Relaxed point defects in Ca3GeN3 (R-3)

Each is one defect in a periodic cell, named by the atoms that it adds and removes. Nearby atoms may have rearranged, and its site needn't be the most stable one. Unless it was free, the lattice is the bulk crystal's, which may come from another functional.

One N vacancy (Ca36Ge12N35, net moment 1 μB), relaxed in r2SCAN:
83
Lattice="0 10.5961 3.0963 -9.1765 5.298 -3.0963 -9.1765 21.1922 15.4816" pbc="T T T"
Ca -6.862 4.94 -1.453
Ca -10.013 7.526 -1.493
Ge -9.176 10.628 -0.334
N -10.341 9.255 0.276
N -7.403 10.275 0.254
N -9.766 12.326 0.281
Ca -8.299 8.425 1.406
Ca -3.154 4.455 1.504
Ca -7.68 12.459 1.497
Ca -2.256 7.575 1.639
Ca -5.422 10.181 1.625
Ca -10.671 14.106 1.642
Ge -4.592 13.259 2.737
N -3.997 6.268 2.841
N -6.369 8.299 2.83
N -3.414 9.336 2.837
N -10.945 16.273 2.848
N -7.998 17.286 2.834
N -8.592 14.228 2.887
N -5.79 11.895 3.317
N -2.804 12.906 3.307
N -5.176 14.981 3.312
Ge -4.584 7.971 3.431
Ge -9.182 15.941 3.48
Ca -11.651 18.245 4.5
Ca -3.765 11.124 4.602
Ca -6.848 13.62 4.622
Ca -12.254 15.099 4.584
Ca -11.501 21.604 4.586
Ca -6.84 10.243 4.701
Ca -9.994 12.853 4.732
Ca -6.085 16.713 4.733
Ge -9.202 16.004 5.959
N -13.117 16.853 5.976
N -12.529 19.915 5.994
N -10.373 14.553 6.476
N -7.395 15.592 6.487
N -11.988 23.526 6.46
Ge -13.744 18.552 6.57
Ca -7.506 17.711 7.743
Ca -12.94 21.68 7.667
Ca -5.384 15.359 7.763
Ca -10.77 19.433 7.873
N -8.616 19.467 8.938
Ge -4.583 18.568 8.955
N -10.96 21.527 9.029
N -8.01 22.552 9.026
N -6.35 13.6 9.076
N -5.768 17.191 9.533
N -5.186 20.254 9.57
Ge -9.179 21.181 9.605
Ca -6.933 18.957 10.767
Ca -12.287 20.385 10.786
Ca -8.328 24.295 10.757
Ca -11.575 26.803 10.828
Ca -6.833 15.522 10.906
Ca -10.028 18.101 10.924
Ca -6.011 22.072 10.874
Ca -11.429 23.458 10.91
Ca -14.638 26.056 10.917
Ge -9.172 21.185 12.037
N -13.178 22.144 12.113
N -15.547 24.184 12.115
N -12.599 25.2 12.119
Ge -13.768 29.14 12.068
N -10.358 19.832 12.65
N -7.402 20.856 12.63
N -9.76 22.901 12.612
Ge -13.778 23.841 12.714
N -14.947 27.777 12.655
N -11.991 28.801 12.658
N -14.357 30.845 12.659
Ca -7.688 23.032 13.841
Ca -16.1 29.522 13.841
Ca -12.941 26.918 13.89
Ca -10.671 24.662 14.008
Ca -15.268 32.609 14.01
N -8.588 24.792 15.221
N -10.951 26.831 15.221
N -7.999 27.863 15.208
Ge -9.182 26.498 15.814
Ca -8.34 29.581 16.952
Ca -11.513 32.176 16.96
